Relaxed point defects in Cu2ZnSnSeTe3 (P1)

Each is one defect in a periodic cell, named by the atoms that it adds and removes. Nearby atoms may have rearranged, and its site needn't be the most stable one. Unless it was free, the lattice is the bulk crystal's, which may come from another functional.

Sn in place of one Zn atom (Cu24Se12Sn13Te36Zn11, charge +2), relaxed in r2SCAN+rVV10:
96
Lattice="8.9908 -9.0105 -5.9777 5.9625 5.9589 -11.9305 5.9834 5.9944 11.9584" pbc="T T T"
Te 13.363 -1.41 -13.492
Te 10.523 1.303 -13.484
Cu 12.025 0.029 -11.855
Sn 8.887 2.896 -11.899
Se 13.367 -4.596 -10.392
Te 10.584 -1.479 -10.36
Se 7.359 1.409 -10.392
Se 13.323 1.381 -10.36
Te 10.58 4.513 -10.37
Cu 12.051 -3.108 -9.04
Zn 8.879 0.044 -9.021
Zn 14.888 0.039 -9.002
Cu 6.049 2.883 -9.019
Cu 12.026 2.896 -9.013
Zn 8.882 5.998 -8.99
Te 10.411 -4.368 -7.558
Te 10.367 1.644 -7.551
Te 7.547 -1.657 -7.535
Te 13.538 -1.681 -7.544
Te 16.377 1.606 -7.523
Te 7.53 4.31 -7.524
Te 13.52 4.304 -7.508
Sn 11.838 -6.158 -5.992
Sn 11.945 -0.016 -6.002
Cu 9.016 -2.99 -5.926
Sn 5.902 -0.092 -5.93
Sn 17.89 -0.097 -5.935
Cu 15.035 3.036 -5.883
Cu 3.067 3.05 -5.891
Cu 9.035 3.055 -5.886
Sn 5.9 5.899 -5.928
Sn 11.9 5.897 -5.91
Se 10.282 -1.519 -4.508
Se 10.368 -7.607 -4.408
Te 7.581 -4.464 -4.399
Se 4.375 -1.581 -4.423
Se 16.373 -1.597 -4.415
Te 7.596 1.532 -4.403
Te 13.585 1.543 -4.378
Se 10.355 4.413 -4.416
Se 16.336 4.397 -4.396
Te 7.578 7.51 -4.37
Te 13.576 7.517 -4.373
Cu 9.017 -6.125 -3.086
Cu 15.079 -0.079 -3.077
Zn 5.875 -2.956 -3.033
Sn 11.897 -2.97 -2.994
Cu 3.075 -0.103 -3.047
Cu 9.042 -0.081 -3.033
Zn 5.899 3.046 -3.042
Zn 17.862 3.015 -3.044
Zn 11.876 3.064 -3.025
Cu 9.052 5.885 -3.036
Cu 15.024 5.881 -3.032
Zn 11.874 9.002 -2.996
Te 7.399 -1.367 -1.583
Te 4.57 1.33 -1.566
Te 10.541 1.349 -1.554
Te 7.411 4.609 -1.563
Te 13.385 4.621 -1.553
Te 13.526 -1.276 -1.457
Te 16.535 1.327 -1.525
Te 10.525 7.309 -1.533
Te 10.438 -4.798 -1.439
Cu 6.084 6.089 0.046
Sn 8.841 -3.017 0.113
Cu 0.069 0.051 0.074
Cu 6.063 0.059 0.07
Cu 12.013 0.084 0.108
Sn 8.912 2.919 0.059
Sn 14.875 2.913 0.055
Cu 12.034 6.04 0.093
Te 4.692 4.462 1.469
Se 13.364 -4.587 1.578
Te 10.606 -1.455 1.597
Se 7.374 1.417 1.552
Se 13.359 1.416 1.576
Te 10.6 4.53 1.594
Te 10.577 10.508 1.603
Cu 12.057 -3.092 2.937
Cu 6.078 2.881 2.945
Cu 12.041 2.899 2.94
Zn 8.914 6.058 2.946
Zn 14.868 0.033 2.955
Zn 8.886 0.064 2.968
Te 13.549 -1.672 4.431
Te 4.421 1.621 4.407
Te 10.409 1.631 4.419
Te 7.568 4.337 4.406
Te 10.4 7.622 4.428
Sn 11.894 -0.091 6.009
Cu 3.101 3.025 6.085
Cu 9.05 3.055 6.053
Sn 5.983 5.861 6.098
Te 7.619 7.554 7.588
Te 7.411 4.635 10.389

Cu in place of one Zn atom (Cu25Se12Sn12Te36Zn11, charge -1), relaxed in r2SCAN+rVV10:
96
Lattice="8.9908 -9.0105 -5.9777 5.9625 5.9589 -11.9305 5.9834 5.9944 11.9584" pbc="T T T"
Te 13.398 -1.389 -13.508
Te 10.533 1.317 -13.493
Sn 14.885 -3.099 -11.896
Cu 12.039 0.03 -11.861
Sn 8.894 2.901 -11.895
Se 13.36 -4.594 -10.381
Te 10.588 -1.476 -10.359
Se 7.36 1.409 -10.384
Se 13.342 1.393 -10.367
Te 10.576 4.522 -10.351
Cu 12.045 -3.11 -9.006
Zn 8.881 0.04 -8.994
Zn 14.853 0.011 -8.983
Cu 6.047 2.897 -9.011
Cu 12.029 2.886 -9.006
Zn 8.868 6.048 -9.001
Te 10.41 -4.382 -7.521
Te 7.545 -1.674 -7.522
Te 13.525 -1.683 -7.493
Te 10.395 1.61 -7.528
Te 16.379 1.595 -7.525
Te 7.538 4.331 -7.516
Te 13.525 4.309 -7.508
Cu 9.065 -8.928 -5.906
Cu 9.065 -2.93 -5.88
Sn 5.914 -0.077 -5.932
Sn 11.845 -0.127 -5.895
Sn 17.873 -0.111 -5.912
Cu 9.042 3.043 -5.89
Cu 15.023 3.016 -5.876
Cu 3.056 3.053 -5.886
Sn 11.874 5.894 -5.922
Se 10.382 -7.558 -4.434
Te 7.616 -4.454 -4.392
Se 4.385 -1.573 -4.421
Se 10.386 -1.623 -4.371
Se 16.342 -1.602 -4.4
Te 7.601 1.533 -4.389
Te 13.567 1.504 -4.39
Se 10.353 4.401 -4.398
Se 16.335 4.385 -4.395
Te 7.581 7.529 -4.38
Te 13.562 7.51 -4.376
Te 13.556 -4.424 -4.331
Cu 9.06 -0.118 -3.062
Cu 9.089 -6.069 -3.034
Zn 5.919 -2.928 -3.034
Cu 11.903 -2.939 -3.047
Cu 3.07 -0.092 -3.048
Cu 15.02 -0.124 -3.02
Zn 5.892 3.035 -3.026
Zn 11.875 3.019 -3.022
Zn 17.861 3.021 -3.002
Cu 9.033 5.891 -3.034
Cu 15.02 5.879 -3.029
Zn 11.855 9.043 -3.029
Te 10.61 -4.606 -1.616
Te 13.347 -1.408 -1.606
Te 4.554 1.338 -1.55
Te 7.393 4.62 -1.553
Te 7.429 -1.377 -1.549
Te 10.54 1.312 -1.545
Te 16.521 1.311 -1.537
Te 13.382 4.604 -1.548
Te 10.528 7.327 -1.543
Sn 8.941 -3.126 0.013
Sn 14.869 -3.038 0.019
Sn 8.899 2.91 0.042
Cu 12.026 -5.923 0.051
Cu 12.069 0.034 0.072
Cu 6.067 0.062 0.076
Sn 14.885 2.901 0.06
Sn 2.959 2.957 0.069
Cu 6.036 6.018 0.115
Cu 12.03 6.043 0.088
Se 13.367 -4.569 1.537
Te 10.592 -1.466 1.565
Se 7.372 1.428 1.564
Se 13.358 1.408 1.572
Te 10.583 4.531 1.585
Te 10.573 10.525 1.6
Cu 12.051 -3.093 2.918
Zn 8.899 0.047 2.927
Cu 6.045 2.934 2.905
Cu 12.038 2.897 2.934
Zn 14.895 0.047 2.959
Zn 8.873 6.032 2.958
Te 13.537 -1.662 4.421
Te 10.394 1.629 4.414
Te 4.421 1.656 4.405
Te 7.53 4.346 4.441
Te 10.389 7.617 4.424
Sn 11.903 -0.072 6.025
Cu 9.047 3.065 6.055
Te 7.594 7.535 7.571
Te 7.408 4.64 10.388

One Cu vacancy (Cu23Se12Sn12Te36Zn12, charge -1), relaxed in r2SCAN+rVV10:
95
Lattice="8.9908 -9.0105 -5.9777 5.9625 5.9589 -11.9305 5.9834 5.9944 11.9584" pbc="T T T"
Te 13.396 -1.391 -13.509
Te 10.53 1.325 -13.49
Sn 14.896 -3.1 -11.899
Cu 12.039 0.035 -11.864
Sn 8.897 2.919 -11.886
Se 13.363 -4.594 -10.389
Te 10.589 -1.473 -10.363
Se 7.358 1.414 -10.39
Se 13.35 1.397 -10.373
Te 10.58 4.545 -10.346
Cu 12.051 -3.107 -9.015
Zn 8.881 0.047 -9.006
Zn 14.868 0.008 -8.992
Cu 6.044 2.9 -9.011
Cu 12.043 2.908 -9.014
Zn 8.91 6.104 -8.934
Te 10.402 -4.382 -7.544
Te 7.543 -1.664 -7.529
Te 13.548 -1.705 -7.496
Te 10.404 1.619 -7.538
Te 16.38 1.592 -7.523
Te 7.545 4.34 -7.53
Te 13.523 4.334 -7.499
Cu 9.066 -8.929 -5.905
Sn 11.929 -6.042 -5.908
Cu 9.055 -2.946 -5.903
Sn 5.9 -0.078 -5.932
Sn 11.895 -0.098 -5.932
Sn 17.866 -0.127 -5.908
Cu 9.04 3.048 -5.897
Cu 15.028 3.031 -5.887
Cu 3.058 3.054 -5.898
Sn 11.834 5.928 -5.948
Se 10.39 -7.567 -4.43
Te 7.609 -4.451 -4.399
Se 4.357 -1.575 -4.441
Se 10.361 -1.577 -4.415
Se 16.35 -1.624 -4.395
Te 7.588 1.54 -4.396
Te 13.584 1.516 -4.39
Se 10.348 4.409 -4.405
Se 16.34 4.399 -4.402
Te 7.598 7.533 -4.396
Te 13.556 7.504 -4.391
Cu 9.082 -6.077 -3.057
Zn 11.919 -2.961 -3.08
Zn 5.897 -2.928 -3.054
Cu 3.07 -0.082 -3.047
Cu 9.04 -0.093 -3.046
Cu 15.036 -0.124 -3.038
Zn 5.886 3.042 -3.011
Zn 11.88 3.042 -3.038
Zn 17.866 3.031 -3.023
Cu 9.026 5.889 -3.029
Cu 15.024 5.894 -3.039
Zn 11.863 9.029 -3.033
Te 10.573 -4.653 -1.553
Te 7.401 -1.361 -1.564
Te 10.549 1.332 -1.558
Te 13.388 4.615 -1.556
Te 13.399 -1.389 -1.546
Te 4.549 1.344 -1.534
Te 16.523 1.322 -1.546
Te 7.399 4.609 -1.536
Te 10.527 7.325 -1.543
Sn 8.916 -3.073 0.031
Cu 12.043 0.046 0.083
Cu 6.106 0.102 0.11
Sn 8.889 2.874 0.062
Sn 14.882 2.905 0.055
Cu 12.027 6.04 0.089
Cu 6.009 5.981 0.153
Se 13.377 -4.571 1.532
Te 10.598 -1.465 1.584
Se 13.351 1.413 1.568
Se 7.369 1.486 1.598
Te 10.574 4.53 1.577
Te 10.568 10.52 1.592
Te 4.628 4.453 1.691
Cu 12.059 -3.103 2.918
Zn 14.877 0.036 2.945
Zn 8.877 0.073 2.897
Cu 12.026 2.9 2.93
Zn 8.852 5.98 3.01
Te 4.558 1.726 4.315
Te 7.414 4.261 4.342
Te 13.536 -1.664 4.423
Te 10.38 1.642 4.414
Te 10.383 7.611 4.414
Sn 11.898 -0.06 6.009
Cu 3.127 3.02 6.002
Cu 8.982 3.108 6.008
Sn 5.952 5.907 5.994
Te 7.593 7.544 7.563
Te 7.404 4.642 10.384
